Relaxed structures: Al(111) on NaF(001) (rock salt structure)

The metal film is strained to fit the substrate, and the learned potential PET-MAD placed it. DFT then relaxed the substrate's upper half and the film's two nearest planes, with the rest of the film rigid.

The substrate's slab alone (40 F and 40 Na atoms), relaxed in r2SCAN+rVV10:
80
Lattice="3.2319 9.6958 0 -9.6958 3.2319 0 0 0 28.1208" pbc="T T F"
F -1.614 1.613 5.5
Na -6.463 3.228 5.533
Na -3.231 3.228 5.533
Na 0.001 3.228 5.533
F -8.078 4.845 5.5
F -4.846 4.845 5.5
F -1.614 4.845 5.5
Na -6.463 6.46 5.533
Na -3.231 6.46 5.533
Na 0.001 6.46 5.533
F -8.078 8.077 5.5
F -4.846 8.077 5.5
F -1.614 8.077 5.5
F 1.618 8.077 5.5
Na -6.463 9.692 5.533
Na -3.231 9.692 5.533
Na 0.001 9.692 5.533
F -4.846 11.309 5.5
F -1.614 11.309 5.5
Na -6.463 12.924 5.533
F 0 0 7.819
Na -4.848 1.616 7.819
Na -1.616 1.616 7.819
F -6.464 3.232 7.819
F -3.232 3.232 7.819
F 0 3.232 7.819
Na -8.08 4.848 7.819
Na -4.848 4.848 7.819
Na -1.616 4.848 7.819
Na 1.616 4.848 7.819
F -6.464 6.464 7.819
F -3.232 6.464 7.819
F 0 6.464 7.819
Na -4.848 8.08 7.819
Na -1.616 8.08 7.819
Na 1.616 8.08 7.819
F -6.464 9.696 7.819
F -3.232 9.696 7.819
F 0 9.696 7.819
Na -4.848 11.312 7.819
Na 0 0 10.105
F -4.848 1.616 10.105
F -1.616 1.616 10.105
Na -6.464 3.232 10.105
Na -3.232 3.232 10.105
Na 0 3.232 10.105
F -8.08 4.848 10.105
F -4.848 4.848 10.105
F -1.616 4.848 10.105
F 1.616 4.848 10.105
Na -6.464 6.464 10.105
Na -3.232 6.464 10.105
Na 0 6.464 10.105
F -4.848 8.08 10.105
F -1.616 8.08 10.105
F 1.616 8.08 10.105
Na -6.464 9.696 10.105
Na -3.232 9.696 10.105
Na 0 9.696 10.105
F -4.848 11.312 10.105
F 0 0.001 12.426
Na -4.848 1.617 12.388
Na -1.616 1.617 12.388
F -6.464 3.233 12.426
F -3.232 3.233 12.426
F 0 3.233 12.426
Na -8.08 4.849 12.388
Na -4.848 4.849 12.388
Na -1.616 4.849 12.388
Na 1.616 4.849 12.388
F -6.464 6.465 12.426
F -3.232 6.465 12.426
F 0 6.465 12.426
Na -4.848 8.081 12.388
Na -1.616 8.081 12.388
Na 1.616 8.081 12.388
F -6.464 9.697 12.426
F -3.232 9.697 12.426
F 0 9.697 12.426
Na -4.848 11.313 12.388

The strained film alone (60 Al atoms), relaxed in r2SCAN+rVV10:
60
Lattice="3.2319 9.6958 0 -9.6958 3.2319 0 0 0 28.1208" pbc="T T F"
Al -2.059 1.027 14.762
Al 0.526 2.32 14.762
Al -4.429 2.535 14.762
Al -1.844 3.828 14.762
Al -6.799 4.043 14.762
Al 0.742 5.121 14.762
Al -4.214 5.336 14.762
Al -1.628 6.629 14.762
Al -6.584 6.844 14.762
Al 0.957 7.922 14.762
Al -3.998 8.137 14.762
Al -1.413 9.43 14.762
Al -6.368 9.645 14.762
Al -3.783 10.938 14.762
Al -6.153 12.446 14.762
Al -1.129 2.395 17.072
Al -6.085 2.61 17.072
Al -3.499 3.903 17.072
Al -8.455 4.119 17.072
Al -0.914 5.196 17.072
Al -5.869 5.411 17.072
Al 1.672 6.489 17.072
Al -3.284 6.704 17.072
Al -8.24 6.92 17.072
Al -0.698 7.997 17.072
Al -5.654 8.212 17.072
Al 1.887 9.29 17.072
Al -3.068 9.505 17.072
Al -0.483 10.798 17.072
Al -5.439 11.013 17.072
Al -0.415 0.967 19.33
Al -2.785 2.476 19.33
Al -7.74 2.691 19.33
Al -0.199 3.768 19.33
Al -5.155 3.984 19.33
Al -2.569 5.277 19.33
Al -7.525 5.492 19.33
Al 0.016 6.569 19.33
Al -4.939 6.785 19.33
Al 2.602 7.862 19.33
Al -2.354 8.078 19.33
Al -7.309 8.293 19.33
Al 0.232 9.37 19.33
Al -4.724 9.586 19.33
Al -2.138 10.879 19.33
Al -2.066 1.039 21.634
Al 0.519 2.332 21.634
Al -4.436 2.547 21.634
Al -1.851 3.84 21.634
Al -6.807 4.056 21.634
Al 0.735 5.133 21.634
Al -4.221 5.348 21.634
Al -1.635 6.641 21.634
Al -6.591 6.857 21.634
Al 0.95 7.934 21.634
Al -4.006 8.149 21.634
Al -1.42 9.442 21.634
Al -6.376 9.658 21.634
Al -3.79 10.95 21.634
Al -6.16 12.459 21.634
